Relaxed structures: Fm-3m Ni(110) on Fm-3m CaO(100)

4 cells of Ni(110) on 3 of CaO(100), with [1-10] along [001]; the film is strained by +3.6% and −2.3% in the plane and −0.7% along its normal. The learned potential PET-MAD placed the film on the substrate, for up to three pairs of terminations. DFT then relaxed up to 6 Å on each side of the interface, with the rest of the substrate held and the rest of the film rigid, and the same atoms of each slab alone.

The interface (Ca24Ni40O24), relaxed in r2SCAN+rVV10:
88
Lattice="3.3892 3.3892 0 -6.7783 3.3892 0 0 0 43.2" pbc="T T F"
Ca -1.694 1.692 6.614
O -3.39 3.386 6.645
O -0.001 3.386 6.645
Ca -5.083 5.081 6.614
Ca -1.694 5.081 6.614
O -3.39 6.775 6.645
O -1.695 1.694 8.99
O 1.694 1.694 8.99
Ca -3.389 3.388 8.98
Ca 0.001 3.388 8.98
O -1.695 5.084 8.99
Ca -3.389 6.777 8.98
O 0 0 11.372
Ca -1.695 1.695 11.372
Ca 1.695 1.695 11.372
O -3.389 3.389 11.372
O 0 3.389 11.372
Ca -1.695 5.084 11.372
Ca 0 0 13.769
O -1.695 1.695 13.769
O 1.695 1.695 13.769
Ca -3.389 3.389 13.769
Ca 0 3.389 13.769
O -1.695 5.084 13.769
O 0 0 16.165
Ca -1.695 1.695 16.165
Ca 1.695 1.695 16.165
O -3.389 3.389 16.165
O 0 3.389 16.165
Ca -1.695 5.084 16.165
Ca 0 0 18.562
O -1.695 1.695 18.562
O 1.695 1.695 18.562
Ca -3.389 3.389 18.562
Ca 0 3.389 18.562
O -1.695 5.084 18.562
Ca -1.693 1.695 20.945
O 0.013 3.378 20.939
Ca 1.693 1.698 20.951
O -3.406 3.409 20.963
Ca -1.671 5.063 20.969
O -3.361 6.752 20.973
O -1.699 1.704 23.184
Ca -0.007 0.012 23.325
Ca -3.381 3.385 23.336
Ca 0.035 3.358 23.388
O -1.636 5.032 23.407
O -5.078 5.083 23.405
Ni -1.294 4.696 25.414
Ni 1.564 1.837 25.472
Ni -2.693 2.705 25.797
Ni -0.195 0.206 25.898
Ni -0.6 2.349 26.761
Ni -4.847 3.19 26.825
Ni 1.052 4.002 26.761
Ni -3.177 4.861 26.827
Ni -1.044 4.449 27.947
Ni 1.491 1.91 27.967
Ni -2.722 2.737 28.088
Ni -0.202 0.217 28.152
Ni -0.614 2.336 29.248
Ni -4.847 3.171 29.248
Ni 1.066 4.019 29.247
Ni -3.156 4.863 29.25
Ni 1.5 1.904 30.445
Ni -1.039 4.443 30.447
Ni -0.194 0.209 30.492
Ni -2.738 2.753 30.477
Ni -0.619 2.328 31.674
Ni -4.855 3.175 31.674
Ni 1.076 4.023 31.674
Ni -3.161 4.87 31.674
Ni -0.195 0.21 32.892
Ni 1.499 1.904 32.892
Ni -2.737 2.752 32.892
Ni -1.042 4.446 32.892
Ni -0.619 2.328 34.109
Ni -4.855 3.175 34.109
Ni 1.076 4.023 34.109
Ni -3.161 4.87 34.109
Ni -0.195 0.21 35.327
Ni 1.499 1.904 35.327
Ni -2.737 2.752 35.327
Ni -1.042 4.446 35.327
Ni -0.619 2.328 36.544
Ni -4.855 3.175 36.544
Ni 1.076 4.023 36.544
Ni -3.161 4.87 36.544

The strained slab of Fm-3m Ni(110) alone (Ni40), relaxed in r2SCAN+rVV10:
40
Lattice="3.3892 3.3892 0 -6.7783 3.3892 0 0 0 24" pbc="T T F"
Ni -0.191 0.209 6.615
Ni 1.504 1.903 6.615
Ni -2.732 2.748 6.612
Ni -1.037 4.443 6.612
Ni -0.6 2.314 7.722
Ni -4.865 3.186 7.718
Ni 1.094 4.008 7.722
Ni -3.171 4.881 7.718
Ni -2.732 2.75 8.941
Ni -1.038 4.444 8.941
Ni -0.188 0.205 8.999
Ni 1.507 1.899 8.999
Ni -0.618 2.329 10.177
Ni -4.842 3.165 10.184
Ni 1.077 4.023 10.177
Ni -3.148 4.86 10.184
Ni -0.188 0.205 11.389
Ni 1.507 1.899 11.389
Ni -2.729 2.746 11.387
Ni -1.034 4.44 11.387
Ni -0.613 2.323 12.609
Ni -4.849 3.171 12.609
Ni 1.082 4.018 12.609
Ni -3.154 4.865 12.609
Ni -0.189 0.205 13.826
Ni 1.506 1.9 13.826
Ni -2.731 2.747 13.826
Ni -1.036 4.442 13.826
Ni -0.613 2.323 15.044
Ni -4.849 3.171 15.044
Ni 1.082 4.018 15.044
Ni -3.154 4.865 15.044
Ni -0.189 0.205 16.261
Ni 1.506 1.9 16.261
Ni -2.731 2.747 16.261
Ni -1.036 4.442 16.261
Ni -0.613 2.323 17.479
Ni -4.849 3.171 17.479
Ni 1.082 4.018 17.479
Ni -3.154 4.865 17.479
